Relaxed structures from a DFT study of these cases:
- Hf in place of one Rh atom in the top plane of the stepped Rh(211) surface
- Hf in place of one Rh atom 0.7 Å below the stepped Rh(211) surface
- Hf in place of one Rh atom 2.2 Å below the stepped Rh(211) surface
- Hf in place of one Rh atom 4.5 Å below the stepped Rh(211) surface

They can include metastable forms, forms that only their symmetry keeps from distorting, and reference structures, such as a clean host or a free molecule. Many lattices were held, and may come from another functional. Learned potentials proposed many of the starting structures, and made any amorphous part.

A slab (1 Hf and 55 Rh atoms), relaxed in rev-vdW-DF2 with the first 16 atoms held:
56
Lattice="8.5123 0 0 -1.7025 8.3403 0 0 0 23.6" pbc="T T F"
Rh 4.256 1.738 5.5
Rh 5.959 3.823 5.5
Rh -0.851 5.908 5.5
Rh 0.851 7.993 5.5
Rh 6.81 1.39 6.277
Rh 0 3.475 6.277
Rh 1.702 5.56 6.277
Rh 3.405 7.645 6.277
Rh 0.851 1.042 7.054
Rh 2.554 3.128 7.054
Rh 4.256 5.213 7.054
Rh 5.959 7.298 7.054
Rh 3.405 0.695 7.831
Rh 5.107 2.78 7.831
Rh 6.81 4.865 7.831
Rh 0 6.95 7.831
Rh 5.978 0.337 8.579
Rh 7.675 2.416 8.579
Rh 0.869 4.505 8.579
Rh 2.569 6.588 8.579
Rh 1.714 2.075 9.375
Rh 3.417 4.161 9.383
Rh 5.119 6.246 9.375
Rh -1.695 8.334 9.382
Rh 4.266 1.73 10.145
Rh 5.968 3.814 10.145
Rh -0.849 5.902 10.136
Rh 0.857 7.991 10.136
Rh 6.81 1.39 10.908
Rh 0.01 3.482 10.879
Rh 1.708 5.556 10.904
Rh 3.4 7.634 10.879
Rh 0.844 1.044 11.698
Rh 2.547 3.124 11.705
Rh 4.258 5.22 11.705
Rh 5.956 7.304 11.697
Rh 0.012 6.941 12.427
Rh 3.394 0.702 12.45
Rh 5.104 2.783 12.468
Rh 6.801 4.875 12.45
Rh 0.855 4.509 13.204
Rh 2.563 6.601 13.204
Rh 5.973 0.348 13.257
Rh 7.663 2.419 13.257
Rh 1.676 2.085 14.062
Rh 3.412 4.165 14.069
Rh 5.103 6.281 14.062
Rh -1.684 8.325 14.078
Rh 4.252 1.757 14.748
Rh 5.939 3.823 14.748
Rh -0.862 5.906 14.73
Rh 0.851 8.004 14.73
Rh -0.02 3.545 15.485
Rh 1.666 5.59 15.461
Rh 3.332 7.651 15.485
Hf 6.875 1.337 15.555

A slab (1 Hf and 55 Rh atoms), relaxed in rev-vdW-DF2 with the first 16 atoms held:
56
Lattice="8.5123 0 0 -1.7025 8.3403 0 0 0 23.6" pbc="T T F"
Rh 4.256 1.738 5.5
Rh 5.959 3.823 5.5
Rh -0.851 5.908 5.5
Rh 0.851 7.993 5.5
Rh 6.81 1.39 6.277
Rh 0 3.475 6.277
Rh 1.702 5.56 6.277
Rh 3.405 7.645 6.277
Rh 0.851 1.042 7.054
Rh 2.554 3.128 7.054
Rh 4.256 5.213 7.054
Rh 5.959 7.298 7.054
Rh 3.405 0.695 7.831
Rh 5.107 2.78 7.831
Rh 6.81 4.865 7.831
Rh 0 6.95 7.831
Rh 5.972 0.337 8.585
Rh 7.68 2.414 8.581
Rh 0.871 4.502 8.584
Rh 2.576 6.588 8.581
Rh 1.716 2.075 9.379
Rh 3.417 4.159 9.379
Rh 5.113 6.25 9.372
Rh -1.696 8.336 9.372
Rh 5.973 3.825 10.118
Rh -0.845 5.903 10.136
Rh 0.851 7.979 10.118
Rh 4.261 1.734 10.155
Rh 6.807 1.385 10.911
Rh -0.003 3.471 10.908
Rh 1.706 5.564 10.908
Rh 3.409 7.65 10.911
Rh 0.848 1.042 11.693
Rh 2.557 3.125 11.712
Rh 4.256 5.216 11.692
Rh 5.974 7.285 11.683
Rh 6.798 4.868 12.434
Rh -0.005 6.961 12.434
Rh 3.405 0.71 12.495
Rh 5.093 2.777 12.495
Rh 5.971 0.337 13.239
Rh 7.642 2.419 13.228
Rh 0.857 4.513 13.22
Rh 2.563 6.624 13.228
Rh 1.684 2.093 14.04
Rh 3.394 4.186 14.04
Rh 5.133 6.237 14.037
Rh -1.679 8.319 14.037
Rh 6.002 3.842 14.757
Rh -0.853 5.909 14.751
Rh 0.841 7.946 14.757
Hf 4.258 1.736 14.92
Rh 6.819 1.415 15.499
Rh -0.016 3.515 15.472
Rh 1.661 5.568 15.472
Rh 3.383 7.631 15.499

A slab (1 Hf and 55 Rh atoms), relaxed in rev-vdW-DF2 with the first 16 atoms held:
56
Lattice="8.5123 0 0 -1.7025 8.3403 0 0 0 23.6" pbc="T T F"
Rh 4.256 1.738 5.5
Rh 5.959 3.823 5.5
Rh -0.851 5.908 5.5
Rh 0.851 7.993 5.5
Rh 6.81 1.39 6.277
Rh 0 3.475 6.277
Rh 1.702 5.56 6.277
Rh 3.405 7.645 6.277
Rh 0.851 1.042 7.054
Rh 2.554 3.128 7.054
Rh 4.256 5.213 7.054
Rh 5.959 7.298 7.054
Rh 3.405 0.695 7.831
Rh 5.107 2.78 7.831
Rh 6.81 4.865 7.831
Rh 0 6.95 7.831
Rh 5.976 0.333 8.584
Rh 7.684 2.424 8.558
Rh 0.872 4.501 8.586
Rh 2.567 6.582 8.558
Rh 1.713 2.071 9.383
Rh 3.42 4.163 9.383
Rh 5.122 6.249 9.377
Rh -1.693 8.327 9.377
Rh 5.965 3.817 10.145
Rh -0.823 5.885 10.13
Rh 0.858 7.987 10.145
Rh 4.273 1.724 10.154
Rh 6.821 1.397 10.895
Rh 0.007 3.47 10.912
Rh 1.709 5.554 10.912
Rh 3.4 7.633 10.895
Rh 0.816 1.039 11.697
Rh 2.553 3.128 11.702
Rh 4.252 5.248 11.697
Rh 5.969 7.289 11.711
Rh 6.805 4.869 12.449
Rh -0.005 6.955 12.449
Rh 3.382 0.705 12.461
Rh 5.093 2.801 12.461
Rh 7.688 2.427 13.242
Rh 0.869 4.503 13.23
Rh 2.564 6.578 13.242
Hf 5.953 0.352 13.312
Rh 1.715 2.066 14.062
Rh 3.426 4.162 14.061
Rh 5.137 6.197 14.09
Rh -1.64 8.323 14.09
Rh -0.842 5.9 14.728
Rh 4.241 1.75 14.812
Rh 5.98 3.774 14.764
Rh 0.903 7.981 14.764
Rh 6.818 1.425 15.531
Rh -0.004 3.511 15.473
Rh 1.666 5.556 15.473
Rh 3.372 7.631 15.531

A slab (1 Hf and 55 Rh atoms), relaxed in rev-vdW-DF2 with the first 16 atoms held:
56
Lattice="8.5123 0 0 -1.7025 8.3403 0 0 0 23.6" pbc="T T F"
Rh 4.256 1.738 5.5
Rh 5.959 3.823 5.5
Rh -0.851 5.908 5.5
Rh 0.851 7.993 5.5
Rh 6.81 1.39 6.277
Rh 0 3.475 6.277
Rh 1.702 5.56 6.277
Rh 3.405 7.645 6.277
Rh 0.851 1.042 7.054
Rh 2.554 3.128 7.054
Rh 4.256 5.213 7.054
Rh 5.959 7.298 7.054
Rh 3.405 0.695 7.831
Rh 5.107 2.78 7.831
Rh 6.81 4.865 7.831
Rh 0 6.95 7.831
Rh 5.974 0.335 8.581
Rh 7.676 2.42 8.581
Rh 0.867 4.506 8.582
Rh 2.568 6.59 8.582
Rh 1.681 2.08 9.385
Rh 3.41 4.166 9.391
Rh 5.108 6.278 9.385
Rh -1.684 8.325 9.381
Rh 4.236 1.736 10.15
Rh 5.956 3.842 10.15
Rh -0.846 5.901 10.154
Rh 0.859 7.989 10.154
Hf 6.807 1.393 10.933
Rh 0.026 3.497 10.926
Rh 1.706 5.557 10.926
Rh 3.389 7.616 10.926
Rh 0.872 1.039 11.73
Rh 2.558 3.128 11.728
Rh 4.257 5.209 11.728
Rh 5.966 7.278 11.731
Rh 3.438 0.698 12.48
Rh 5.088 2.796 12.499
Rh 6.814 4.832 12.48
Rh -0.003 6.952 12.468
Rh 5.979 0.334 13.288
Rh 7.678 2.415 13.288
Rh 0.872 4.502 13.253
Rh 2.573 6.585 13.253
Rh 1.724 2.074 14.095
Rh 3.403 4.172 14.132
Rh 5.123 6.236 14.095
Rh -1.693 8.333 14.085
Rh 4.262 1.73 14.789
Rh 5.967 3.818 14.789
Rh -0.85 5.906 14.754
Rh 0.853 7.992 14.754
Rh 6.781 1.414 15.511
Rh -0.002 3.537 15.521
Rh 1.663 5.592 15.499
Rh 3.344 7.635 15.521
